Relaxed crystal structures

Sr3ZnON2 (P4/mmm), relaxed in HSE06:
{"group": "P4/mmm", "cell": {"a": 3.797, "c": 8.94}, "sites": [["Sr", "1a", 0, 0, 0], ["Sr", "2h", 0.5, 0.5, 0.2729], ["Zn", "1b", 0, 0, 0.5], ["O", "1c", 0.5, 0.5, 0], ["N", "2g", 0, 0, 0.2952]]}

Zn3Al2S6 (C2), relaxed in HSE06:
{"group": "C2", "cell": {"a": 12.09, "b": 5.322, "c": 7.521, "beta": 110.18}, "sites": [["Zn", "2b", 0, 0, 0.5], ["Zn", "4c", 0.1583, 0.4768, 0.3202], ["Al", "4c", 0.3329, -0.0261, 0.1632], ["S", "4c", 0.9922, 0.23, 0.2349], ["S", "4c", 0.1667, 0.7373, 0.0742], ["S", "4c", 0.3311, 0.224, 0.4118]]}

Zn3Al2Te6 (R3), relaxed in HSE06:
{"group": "R3", "cell": {"a": 7.453, "c": 21.018}, "sites": [["Zn", "9b", 0.0063, 0.3157, 0], ["Al", "3a", 0, 0, 0.1644], ["Al", "3a", 0, 0, 0.5004], ["Te", "3a", 0, 0, 0.2906], ["Te", "3a", 0, 0, 0.6268], ["Te", "3a", 0, 0, 0.9472], ["Te", "9b", 0.0053, 0.3374, 0.4602]]}

Zn3Al2Te6 (C2), relaxed in HSE06:
{"group": "C2", "cell": {"a": 13.664, "b": 6.045, "c": 8.551, "beta": 109.54}, "sites": [["Zn", "2b", 0, 0, 0.5], ["Zn", "4c", 0.1603, 0.4665, 0.3229], ["Al", "4c", 0.3338, 0.9622, 0.1637], ["Te", "4c", 0.9963, 0.2086, 0.229], ["Te", "4c", 0.1592, 0.7344, 0.0747], ["Te", "4c", 0.3331, 0.2197, 0.4163]]}
